Relaxed structures from a DFT study of a free-standing (100) film of 10 cation layers cut from rutile (P42/mnm) TiO2; bare

They can include metastable forms, forms that only their symmetry keeps from distorting, and reference structures, such as a clean host or a free molecule. Many lattices were held, and may come from another functional. Learned potentials proposed many of the starting structures, and made any amorphous part.

A film (20 O and 10 Ti atoms), relaxed in r2SCAN+rVV10:
30
Lattice="2.9507 0 0 0 4.5839 0 0 0 36.5" pbc="T T F"
O 1.478 4.004 6.984
Ti 0.002 4.507 7.955
O 1.478 1.118 8.742
O 0.003 3.315 9.339
Ti 1.479 2.263 10.195
O 0.003 1.451 11.088
O 1.479 3.752 11.627
Ti 0.002 4.574 12.528
O 1.479 0.966 13.406
O 0.004 3.249 13.919
Ti 1.477 2.293 14.803
O 0.003 1.444 15.704
O 1.479 3.735 16.209
Ti 2.95 0.005 17.111
O 1.479 0.946 18
O 0.004 3.238 18.501
Ti 1.473 2.297 19.39
O 0.004 1.443 20.292
O 1.479 3.735 20.796
Ti 2.948 0.001 21.698
O 1.48 0.956 22.583
O 0.006 3.258 23.095
Ti 1.474 2.282 23.973
O 0.005 1.46 24.873
O 1.48 3.742 25.413
Ti 0.004 4.554 26.306
O 1.48 1.023 27.161
O 0.005 3.409 27.758
Ti 1.48 2.214 28.545
O 0.005 1.712 29.516
